Relaxed structures from a DFT study of an O vacancy near the interface of amorphous HfO2 on amorphous InGaZn4O7

They can include metastable forms and reference structures, such as a clean host or a free molecule. Learned potentials proposed many of the starting structures, and made any amorphous part.

A reaction's end (Ga11H2Hf40In11O156Zn44), relaxed in r2SCAN:
264
Lattice="11 0 0 0 11 0 0 0 26.5684" pbc="T T T"
O 4.374 8.568 0.103
O 10.939 7.088 0.517
O 2.951 6.411 0.62
O 9.711 9.466 0.837
In 1.516 2.459 0.869
O 6.743 8.938 0.932
Zn 7.343 7.088 1.129
Zn 0.146 10.758 1.057
O 6.174 5.534 1.311
O 1.254 4.431 1.45
O 1.879 9.935 1.364
Zn 5.89 1.762 1.483
Zn 2.873 8.325 1.46
O 5.167 10.947 1.53
In 7.986 10.465 1.604
O 10.868 1.538 1.998
Zn 4.419 5.961 1.979
Zn 3.316 0 2.172
Zn 10.171 7.885 2.175
O 7.8 1.414 2.28
O 2.637 1.805 2.495
O 5.365 3.244 2.562
O 8.898 4.096 2.638
Zn 5.537 9.091 2.572
Zn 6.92 4.331 2.697
Ga 9.301 2.332 2.759
O 8.425 7.228 2.768
O 4.218 7.753 2.851
Zn 1.442 5.122 3.215
O 3.427 5.372 3.587
O 0.107 6.486 3.613
O 7.05 9.926 3.586
Zn 0.975 1.795 3.734
In 3.734 3.181 3.779
O 10.268 9.141 3.879
O 3.995 10.509 4.005
In 9.048 5.672 4.106
Zn 5.786 0.211 4.394
O 1.697 3.49 4.426
O 9.958 1.839 4.49
O 2.187 8.315 4.538
Zn 8.226 8.675 4.487
O 7.1 4.832 4.609
Ga 3.588 6.976 4.622
Zn 10.152 10.901 4.711
Ga 0.403 7.92 4.755
O 5.037 2.017 5.036
O 1.266 0.249 5.101
Ga 2.737 9.978 5.18
Zn 6.394 3.313 5.487
O 8.293 7.152 5.659
O 5.07 7.336 5.654
O 10.074 4.915 5.838
Zn 1.065 4.639 5.924
Zn 9.575 3.024 6.1
Zn 6.538 6.094 6.079
O 8.905 10.314 6.084
O 2.413 6.056 6.231
O 6.005 10.795 6.383
O 0.116 7.899 6.572
Ga 1.184 1.293 6.665
O 7.787 2.35 6.723
Zn 5.374 8.927 6.697
Zn 4.685 1.273 6.789
Ga 7.701 0.435 6.913
O 0.464 2.944 6.943
O 5.375 4.454 6.887
O 3.277 9.407 6.895
In 9.499 6.51 7.303
O 2.86 1.057 7.405
Zn 10.208 9.515 7.366
Zn 3.716 5.231 7.464
Zn 2.008 7.623 7.552
O 0.102 0.246 7.747
O 7.691 5.435 7.936
O 6.369 8.275 8.298
In 6.633 3.559 8.403
O 5.228 1.959 8.55
Ga 2.679 10.403 8.482
O 7.72 0.193 8.734
Zn 0.664 3.832 8.733
O 10.753 5.548 8.727
O 3.517 6.839 8.832
O 9.439 8.353 8.78
O 2.629 4.097 8.883
O 1.494 9.022 8.913
Zn 3.329 2.31 9.223
Zn 4.65 8.321 9.364
Ga 0.254 0.887 9.478
In 6.726 6.395 9.506
Zn 5.824 0.445 9.581
O 4.232 10.211 9.6
O 2.061 0.733 9.848
In 7.733 9.27 9.787
O 10.711 2.563 9.889
O 5.389 4.831 10.084
In 10.931 8.912 10.335
Zn 8.347 1.283 10.412
O 7.386 3.004 10.427
In 3.339 5.448 10.438
Ga 10.289 5.881 10.441
O 10.096 10.893 10.473
O 8.429 6.122 10.828
O 6.112 7.961 10.803
O 3.99 2.107 11.125
O 6.984 10.932 11.124
O 0.512 7.066 11.18
Zn 5.574 3.269 11.38
In 3.381 0.003 11.522
Zn 8.395 4.256 11.514
O 8.962 8.825 11.556
O 10.383 4.529 11.738
Zn 10.749 2.607 11.845
O 1.612 9.828 11.957
O 2.267 4.618 12.095
O 3.732 6.869 12.116
Zn 2.14 7.985 12.094
Zn 9.282 10.585 12.3
Ga 5.191 7.963 12.417
O 9.123 1.557 12.492
Zn 2.659 2.681 12.461
Zn 8.264 7.299 12.49
O 4.701 9.717 12.587
Zn 0.648 5.589 12.916
Zn 6.33 10.806 12.951
O 0.933 1.795 13.192
O 5.057 4 13.195
O 8.059 4.227 13.446
O 6.458 7.063 13.465
O 3.754 0.931 13.564
Zn 1.018 10.818 13.576
O 6.489 1.662 13.662
Zn 3.405 5.152 13.668
Ga 8.174 2.396 13.834
O 1.422 7.338 13.774
Zn 6.367 5.132 13.927
O 9.504 6.646 13.872
O 10.159 9.994 13.996
Zn 10.707 8.085 14.312
O 7.071 9.559 14.318
O 2.872 3.199 14.416
O 0.183 4.574 14.59
Hf 4.766 2.362 14.684
Zn 4.009 10.361 14.715
O 4.402 8.416 14.924
Hf 0.986 2.83 15.07
O 1.985 10.066 15.112
Hf 9.284 5.122 15.158
O 9.222 2.896 15.348
Hf 8.704 10.04 15.434
O 3.032 5.909 15.472
Hf 2.498 7.843 15.47
Hf 6.44 7.853 15.49
O 7.245 5.689 15.62
H 6.808 2.204 15.737
H 6.585 2.891 15.931
O 4.881 0.841 16.097
O 4.961 3.978 16.073
O 8.408 8.172 16.116
O 0.292 1.33 16.234
O 0.539 7.988 16.183
O 7.83 0.621 16.281
O 1.94 3.391 16.793
O 10.074 9.959 16.881
O 9.662 5.87 16.982
O 5.373 6.77 16.984
O 6.018 9.265 16.983
Hf 1.133 10.366 17.021
Hf 3.372 4.767 17.142
Hf 9.121 2.009 17.287
O 2.823 8.885 17.267
Hf 6.542 5.04 17.485
Hf 6.021 0.218 17.598
Hf 10.095 7.848 17.567
O 7.824 3.52 17.731
O 10.441 3.484 18.021
O 2.16 0.677 18.06
Hf 4.486 8.155 18.153
Hf 1.099 2.294 18.426
O 2.977 6.36 18.372
O 10.401 0.979 18.546
O 4.941 4.438 18.551
O 7.769 0.752 18.776
O 7.686 6.081 18.793
O 0.409 9.24 18.753
O 8.723 8.717 18.914
O 4.846 10.089 18.889
O 0.087 6.58 19.047
Hf 9.51 5.011 19.082
O 5.34 1.651 19.246
O 2.394 3.866 19.174
Hf 9.408 10.594 19.623
O 5.572 7.544 19.803
Hf 1.782 5.696 20.037
Hf 4.264 3.347 20.11
O 8.682 3.527 20.294
Hf 7.66 7.682 20.29
Hf 7.244 2.008 20.545
O 0.798 2.057 20.493
Hf 1.191 8.953 20.538
Hf 4.45 0.062 20.551
O 2.488 10.455 20.586
O 10.925 4.649 20.667
O 2.677 7.572 20.697
O 8.953 6.36 20.941
O 9.019 1.093 20.971
O 5.966 3.564 21.109
O 10.914 10.446 21.079
O 3.471 1.762 21.189
O 3.529 5.014 21.203
O 8.379 9.525 21.28
O 6.253 0.467 21.428
Hf 10.168 2.733 21.487
Hf 4.669 7.393 21.668
O 4.724 9.485 21.849
Hf 1.678 0.844 21.895
O 10.955 7.997 22.012
O 6.701 7.987 22.154
O 1.349 5.887 22.29
Hf 10.177 5.881 22.459
O 5.719 5.908 22.601
O 7.658 2.496 22.674
Hf 6.606 9.991 22.772
O 10.883 1.169 22.944
O 1.68 3.137 22.904
O 1.653 9.687 22.949
Hf 9.891 9.914 22.854
O 10.238 3.918 23.129
Hf 6.486 4.117 23.059
Hf 2.867 4.615 23.122
O 3.558 7.294 23.356
Hf 1.518 7.672 23.444
O 8.242 5.481 23.463
O 4.571 3.484 23.635
O 8.28 10.908 23.561
O 2.457 0.933 23.794
O 8.8 8.312 23.777
Hf 7.1 7.087 24.114
O 5.707 0.571 24.224
O 10.905 6.724 24.422
Hf 0.484 2.44 24.535
O 6.036 8.875 24.509
Hf 7.7 1.493 24.685
O 10.796 9.671 24.711
O 2.4 5.662 24.802
Hf 4.073 1.861 24.882
Zn 9.114 4.146 24.887
O 7.183 3.572 25.01
Hf 1.863 10.393 25.014
O 9.512 2.08 25.088
O 5.589 6.057 25.21
O 2.124 8.372 25.264
Hf 3.893 7.111 25.458
O 2.375 2.907 25.571
Hf 9.839 8.105 25.636
O 10.946 4.123 25.671
O 3.66 0.019 25.809
O 8.172 7.016 25.905
O 0.81 0.862 26.014
Hf 5.542 10.15 26.115
O 7.291 0.327 26.305
Zn 5.915 4.375 26.321
O 5.139 2.564 26.387
Hf 1.081 5.612 26.41

A reaction's end (Ga11H2Hf40In11O156Zn44), relaxed in r2SCAN:
264
Lattice="11 0 0 0 11 0 0 0 26.5684" pbc="T T T"
O 4.391 8.602 0.141
O 10.948 7.115 0.56
O 2.954 6.465 0.66
In 1.47 2.518 0.853
O 6.764 8.954 0.928
O 9.711 9.49 0.877
Zn 7.336 7.097 1.113
Zn 0.143 10.786 1.053
O 6.168 5.54 1.323
O 1.864 9.959 1.423
Zn 5.894 1.779 1.451
O 1.29 4.479 1.481
Zn 2.859 8.354 1.456
O 5.166 10.964 1.533
In 7.977 10.496 1.596
O 10.85 1.57 2.021
Zn 4.418 6 1.981
Zn 3.317 0.045 2.144
Zn 10.152 7.914 2.187
O 7.792 1.431 2.302
O 2.619 1.843 2.474
Zn 5.524 9.121 2.514
O 5.383 3.229 2.593
O 8.882 4.113 2.677
Zn 6.907 4.352 2.707
Ga 9.287 2.35 2.773
O 8.41 7.243 2.786
O 4.221 7.784 2.885
Zn 1.458 5.163 3.232
O 3.442 5.395 3.609
O 7.028 9.944 3.589
Zn 0.972 1.817 3.714
O 0.092 6.486 3.662
In 3.722 3.192 3.752
O 10.242 9.153 3.918
O 3.956 10.56 4.006
In 9.022 5.694 4.124
Zn 5.751 0.191 4.411
O 1.7 3.502 4.436
O 9.934 1.854 4.51
Zn 8.185 8.678 4.466
O 7.07 4.859 4.636
Ga 3.59 7.017 4.616
O 2.166 8.335 4.561
Zn 10.118 10.921 4.719
Ga 0.384 7.932 4.781
O 5.012 2.03 5.042
O 1.246 0.276 5.077
Ga 2.712 10.008 5.17
Zn 6.356 3.331 5.485
O 8.248 7.179 5.672
O 5.017 7.354 5.731
Zn 1.015 4.659 5.907
O 10.016 4.929 5.864
Zn 9.528 3.032 6.104
Zn 6.495 6.118 6.103
O 8.854 10.367 6.091
O 2.346 6.069 6.215
O 5.954 10.801 6.412
Ga 1.166 1.314 6.638
O 0.07 7.917 6.589
O 7.738 2.386 6.735
Zn 4.65 1.296 6.786
Zn 5.281 8.926 6.847
Ga 7.641 0.47 6.926
O 0.431 2.956 6.907
O 5.313 4.453 6.875
O 3.232 9.457 6.895
In 9.428 6.539 7.319
O 2.831 1.095 7.397
Zn 3.686 5.298 7.439
Zn 10.134 9.532 7.357
Zn 1.988 7.652 7.542
O 0.102 0.229 7.69
O 7.575 5.519 7.976
O 6.243 8.322 8.445
O 5.19 1.992 8.543
In 6.521 3.653 8.451
Ga 2.637 10.426 8.492
O 7.672 0.23 8.736
Zn 0.613 3.857 8.693
O 10.655 5.547 8.717
O 3.487 6.864 8.744
O 9.341 8.344 8.741
O 2.564 4.134 8.877
O 1.467 9.03 8.908
Zn 3.271 2.349 9.225
Ga 0.208 0.872 9.427
Zn 5.717 0.465 9.587
In 6.694 6.468 9.623
O 4.154 10.222 9.64
Zn 4.531 8.289 9.699
O 2.014 0.771 9.817
O 10.646 2.554 9.758
In 7.679 9.315 9.855
O 5.312 4.898 10.052
In 10.877 8.86 10.277
O 10.082 10.801 10.342
Zn 8.21 1.336 10.352
O 7.305 3.114 10.437
In 3.26 5.536 10.396
Ga 10.214 5.875 10.442
O 8.383 6.062 10.894
O 6.203 8.016 10.97
O 3.959 2.155 11.094
O 0.489 7.047 11.111
O 6.872 10.962 11.082
Zn 5.508 3.345 11.395
O 8.965 8.817 11.531
In 3.297 0.044 11.554
O 3.709 7.318 11.565
Zn 10.755 2.615 11.708
Zn 8.401 4.221 11.677
O 10.398 4.519 11.685
O 1.513 9.944 11.991
O 9.072 1.564 12.12
O 2.405 4.721 12.131
Zn 2.047 8.117 12.1
Zn 9.497 10.591 12.247
Zn 2.644 2.707 12.479
Zn 8.259 7.331 12.562
Ga 5.143 7.976 12.611
O 4.679 9.781 12.622
Zn 0.657 5.573 12.893
Zn 6.37 10.733 12.931
O 0.908 1.92 13.042
O 5.106 4.004 13.22
O 6.478 6.938 13.448
O 3.602 0.953 13.509
O 6.404 1.601 13.647
O 8.183 3.928 13.641
Ga 8.179 2.061 13.699
O 1.48 7.255 13.709
Zn 3.421 4.988 13.814
Zn 1.03 10.898 13.755
O 9.48 6.552 13.899
O 10.168 9.879 13.929
Zn 6.484 5.005 14.031
Zn 10.7 7.986 14.308
O 7.113 9.508 14.282
H 9.023 1.012 14.492
O 2.875 3.188 14.484
O 0.233 4.621 14.514
Zn 4.065 10.274 14.604
Hf 4.73 2.255 14.683
O 4.486 8.158 14.66
O 2.183 9.781 14.976
Hf 0.915 2.775 15.063
Hf 9.362 4.984 15.295
Hf 2.548 7.737 15.415
Hf 8.704 10.15 15.396
O 3.095 5.787 15.53
Hf 6.512 7.746 15.512
O 0.781 0.846 15.587
O 7.298 5.764 15.635
O 9.892 2.922 15.748
O 4.84 0.699 16.005
O 5.072 3.768 16.096
O 0.604 7.864 16.139
O 8.437 8.228 16.122
O 7.734 0.642 16.433
H 7.938 3.792 16.386
O 10.183 9.9 16.698
O 1.754 3.34 16.857
O 5.923 9.153 16.945
Hf 1.239 10.294 16.872
O 5.42 6.627 17.014
O 9.736 5.861 17.089
Hf 3.346 4.625 17.179
O 2.885 8.771 17.206
Hf 8.852 2.189 17.349
Hf 6.581 4.806 17.457
Hf 10.114 7.883 17.491
Hf 5.94 0.109 17.614
O 1.98 0.687 18.053
Hf 4.491 8.004 18.159
O 10.245 0.989 18.258
O 7.37 3.045 18.42
O 10.236 3.487 18.376
O 2.981 6.246 18.364
Hf 0.953 2.293 18.542
O 4.894 4.337 18.542
O 0.373 9.296 18.667
O 7.665 5.936 18.817
O 7.568 0.393 18.93
O 8.755 8.671 18.903
O 4.785 9.958 18.905
O 5.154 1.553 19.19
O 2.345 3.816 19.225
O 0.171 6.698 19.203
Hf 9.545 5.155 19.281
Hf 9.379 10.597 19.547
O 5.597 7.481 19.828
Hf 4.214 3.261 20.116
Hf 1.825 5.686 20.094
Hf 7.653 7.7 20.283
Hf 7.24 2.046 20.374
Hf 1.121 8.866 20.429
Hf 4.399 0.014 20.526
O 0.698 2.014 20.54
O 8.605 3.748 20.591
O 2.427 10.373 20.566
O 2.709 7.573 20.665
O 9.039 1.195 20.783
O 10.954 4.694 20.814
O 8.987 6.464 20.998
O 5.899 3.449 21.143
O 10.886 10.391 21.056
O 3.388 1.691 21.204
O 3.557 5.007 21.215
O 8.364 9.556 21.264
O 6.2 0.523 21.398
Hf 10.079 2.779 21.572
Hf 4.691 7.385 21.677
Hf 1.623 0.759 21.89
O 4.712 9.471 21.858
O 10.982 7.999 22.054
O 6.709 8.014 22.159
O 1.407 5.933 22.352
Hf 10.206 5.907 22.528
O 5.765 5.901 22.63
O 7.778 2.47 22.706
Hf 6.583 10.055 22.72
Hf 9.893 9.865 22.845
O 1.716 3.207 22.933
O 10.847 1.165 22.955
Hf 6.561 4.079 23.006
O 1.652 9.734 23.004
O 10.293 3.935 23.249
Hf 2.926 4.648 23.153
O 3.587 7.315 23.379
O 8.271 5.473 23.483
Hf 1.555 7.714 23.463
O 8.288 10.865 23.571
O 4.625 3.495 23.652
O 2.383 0.988 23.82
O 8.865 8.238 23.76
Hf 7.109 7.088 24.09
O 5.72 0.585 24.224
Hf 0.523 2.463 24.513
O 10.969 6.721 24.491
O 6.059 8.892 24.508
Hf 7.753 1.494 24.663
O 10.784 9.678 24.739
Hf 4.073 1.887 24.87
Zn 9.135 4.13 24.947
O 2.463 5.672 24.86
O 7.192 3.568 25.006
Hf 1.85 10.424 25.036
O 9.542 2.077 25.131
O 5.608 6.104 25.249
O 2.144 8.403 25.294
Hf 3.917 7.148 25.479
O 2.396 2.924 25.583
Hf 9.855 8.103 25.65
O 3.671 0.029 25.789
O 10.981 4.103 25.767
O 8.183 7.028 25.913
O 0.818 0.885 26.06
Hf 5.558 10.171 26.076
O 7.279 0.364 26.319
Zn 5.91 4.395 26.282
O 5.114 2.595 26.397
Hf 1.096 5.647 26.414

A reaction's end (Ga11H2Hf40In11O156Zn44), relaxed in HSE06:
264
Lattice="11 0 0 0 11 0 0 0 26.5684" pbc="T T T"
O 4.364 8.565 0.085
O 10.932 7.09 0.506
O 2.939 6.415 0.599
O 9.702 9.471 0.837
In 1.519 2.46 0.857
O 6.733 8.933 0.923
Zn 0.15 10.76 1.046
Zn 7.34 7.08 1.12
O 6.16 5.532 1.312
O 1.256 4.427 1.425
Zn 2.862 8.328 1.438
O 1.866 9.935 1.409
Zn 5.9 1.751 1.459
O 5.152 10.94 1.52
In 7.972 10.454 1.585
O 10.882 1.549 1.983
Zn 4.408 5.987 1.971
Zn 3.308 0.01 2.185
Zn 10.173 7.877 2.175
O 7.825 1.394 2.252
O 2.639 1.822 2.477
O 5.381 3.214 2.565
O 8.895 4.083 2.644
Zn 5.525 9.099 2.562
Ga 9.309 2.325 2.741
Zn 6.913 4.332 2.699
O 8.432 7.206 2.762
O 4.198 7.764 2.846
Zn 1.452 5.115 3.191
O 3.436 5.371 3.58
O 0.112 6.475 3.616
O 7.048 9.918 3.573
Zn 0.981 1.802 3.729
In 3.744 3.179 3.76
O 10.269 9.127 3.886
O 3.986 10.513 4.016
In 9.05 5.656 4.103
Zn 5.777 0.198 4.408
O 1.717 3.493 4.409
Zn 8.23 8.648 4.45
O 9.967 1.832 4.468
O 7.105 4.824 4.606
Ga 3.585 6.971 4.622
O 2.183 8.307 4.561
Zn 10.155 10.895 4.715
Ga 0.401 7.905 4.759
O 5.024 2.033 5.039
O 1.27 0.252 5.104
Ga 2.732 9.972 5.186
Zn 6.392 3.316 5.505
O 8.303 7.137 5.649
O 5.073 7.343 5.635
O 10.077 4.906 5.826
Zn 1.073 4.626 5.913
Zn 9.585 3.01 6.089
Zn 6.537 6.095 6.062
O 8.91 10.333 6.09
O 2.422 6.044 6.229
O 6.008 10.8 6.385
O 0.107 7.883 6.571
Ga 1.19 1.279 6.675
O 7.792 2.345 6.725
Zn 5.37 8.923 6.707
Zn 4.684 1.28 6.791
Ga 7.7 0.437 6.921
O 0.475 2.933 6.937
O 5.391 4.465 6.904
O 3.276 9.408 6.898
In 9.499 6.49 7.292
O 2.862 1.042 7.407
Zn 10.195 9.507 7.359
Zn 3.719 5.231 7.482
Zn 2.009 7.617 7.554
O 0.116 0.233 7.757
O 7.705 5.429 7.954
O 6.362 8.266 8.308
In 6.64 3.563 8.407
Ga 2.683 10.397 8.491
O 5.238 1.966 8.551
O 7.719 0.18 8.738
Zn 0.665 3.825 8.735
O 10.745 5.541 8.726
O 3.51 6.832 8.845
O 9.425 8.351 8.774
O 2.633 4.092 8.905
O 1.493 9.021 8.92
Zn 3.338 2.304 9.235
Zn 4.652 8.31 9.379
Ga 0.274 0.872 9.485
In 6.739 6.39 9.509
Zn 5.824 0.439 9.574
O 4.234 10.203 9.607
O 2.076 0.726 9.849
In 7.726 9.266 9.789
O 10.733 2.543 9.893
O 5.395 4.842 10.093
In 10.908 8.899 10.301
Zn 8.342 1.282 10.416
O 7.388 3.008 10.425
In 3.352 5.447 10.446
Ga 10.288 5.883 10.436
O 10.122 10.879 10.481
O 8.434 6.117 10.829
O 6.129 7.951 10.802
O 3.998 2.09 11.138
O 6.993 10.934 11.125
O 0.493 7.082 11.171
Zn 5.57 3.272 11.377
Zn 8.409 4.254 11.512
O 8.957 8.825 11.539
In 3.399 10.995 11.529
O 10.398 4.528 11.723
Zn 10.754 2.599 11.847
O 1.649 9.847 11.977
O 2.29 4.624 12.107
O 3.731 6.897 12.081
Zn 2.123 7.989 12.084
Zn 9.299 10.576 12.296
Ga 5.195 7.966 12.406
O 9.128 1.558 12.498
Zn 2.679 2.679 12.478
Zn 8.272 7.301 12.486
O 4.72 9.719 12.586
Zn 0.653 5.578 12.915
Zn 6.333 10.816 12.954
O 0.945 1.801 13.203
O 5.071 3.995 13.21
O 8.073 4.229 13.446
O 6.452 7.074 13.467
O 3.788 0.932 13.575
Zn 1.026 10.816 13.582
O 6.513 1.659 13.705
Zn 3.414 5.131 13.688
Ga 8.188 2.404 13.836
O 1.43 7.333 13.771
Zn 6.386 5.14 13.919
O 9.502 6.65 13.881
O 10.159 9.991 13.998
Zn 10.717 8.078 14.324
O 7.09 9.567 14.329
O 2.886 3.19 14.434
O 0.175 4.564 14.59
Hf 4.784 2.361 14.698
Zn 4.007 10.369 14.742
O 4.407 8.423 14.935
Hf 0.994 2.833 15.075
O 1.989 10.063 15.123
Hf 9.284 5.128 15.166
O 9.209 2.9 15.36
Hf 8.717 10.043 15.449
O 3.043 5.912 15.478
Hf 2.502 7.841 15.465
Hf 6.446 7.869 15.485
O 7.249 5.699 15.62
H 6.816 2.194 15.763
H 6.581 2.869 15.99
O 4.885 0.848 16.116
O 4.975 3.984 16.087
O 8.414 8.184 16.128
O 0.554 7.968 16.189
O 7.844 0.611 16.316
O 0.301 1.355 16.26
O 1.937 3.403 16.793
O 10.11 9.946 16.868
O 9.661 5.876 16.987
O 5.386 6.783 16.985
O 6.021 9.273 16.989
Hf 1.154 10.352 17.037
Hf 3.374 4.77 17.15
Hf 9.115 2.03 17.3
O 2.835 8.882 17.264
Hf 6.537 5.056 17.482
Hf 6.027 0.227 17.609
Hf 10.108 7.853 17.573
O 7.836 3.554 17.74
O 10.437 3.487 18.035
O 2.162 0.677 18.066
Hf 4.504 8.173 18.144
Hf 1.095 2.291 18.407
O 2.971 6.357 18.374
O 10.384 0.98 18.548
O 4.941 4.447 18.553
O 7.758 0.776 18.798
O 7.682 6.1 18.793
O 0.435 9.226 18.753
O 8.737 8.733 18.925
O 4.854 10.097 18.892
O 0.079 6.573 19.048
Hf 9.495 5.017 19.083
O 2.396 3.867 19.159
O 5.334 1.657 19.257
Hf 9.389 10.617 19.64
O 5.569 7.559 19.805
Hf 1.777 5.7 20.025
Hf 4.256 3.352 20.105
O 8.676 3.531 20.305
Hf 7.66 7.69 20.285
O 0.798 2.06 20.479
Hf 4.447 0.071 20.551
Hf 7.233 2.021 20.569
Hf 1.19 8.964 20.551
O 2.488 10.462 20.596
O 10.915 4.653 20.665
O 2.661 7.567 20.706
O 8.948 6.365 20.933
O 9.012 1.109 20.989
O 5.954 3.578 21.108
O 10.899 10.446 21.074
O 3.468 1.767 21.181
O 3.499 4.996 21.203
O 8.367 9.536 21.286
O 6.245 0.463 21.425
Hf 10.178 2.742 21.473
Hf 4.664 7.412 21.669
O 4.723 9.491 21.85
Hf 1.675 0.859 21.886
O 10.945 7.995 22.012
O 6.699 7.99 22.148
O 1.332 5.883 22.29
Hf 10.167 5.879 22.448
O 5.702 5.922 22.602
O 7.604 2.489 22.686
Hf 6.604 9.991 22.769
O 10.885 1.167 22.94
O 1.655 3.124 22.898
O 1.633 9.681 22.934
Hf 9.882 9.915 22.854
O 10.217 3.917 23.117
Hf 6.461 4.129 23.059
Hf 2.839 4.606 23.114
O 3.543 7.298 23.348
Hf 1.503 7.665 23.439
O 8.226 5.487 23.451
O 4.547 3.493 23.634
O 8.271 10.909 23.567
O 2.477 0.92 23.768
O 8.79 8.323 23.781
Hf 7.094 7.093 24.111
O 5.698 0.572 24.225
O 10.893 6.727 24.416
Hf 0.458 2.441 24.533
O 6.029 8.878 24.498
Hf 7.678 1.497 24.677
O 10.795 9.665 24.705
O 2.386 5.669 24.789
Hf 4.062 1.858 24.876
Zn 9.097 4.149 24.876
O 7.168 3.579 25.003
Hf 1.857 10.396 24.98
O 9.491 2.088 25.08
O 5.58 6.067 25.204
O 2.12 8.381 25.247
Hf 3.881 7.114 25.442
O 2.357 2.899 25.557
Hf 9.832 8.108 25.632
O 10.933 4.128 25.658
O 3.647 0.018 25.797
O 8.171 7.014 25.896
O 0.808 0.86 25.993
Hf 5.528 10.149 26.11
O 7.269 0.33 26.301
Zn 5.9 4.38 26.313
O 5.125 2.566 26.376
Hf 1.069 5.612 26.394
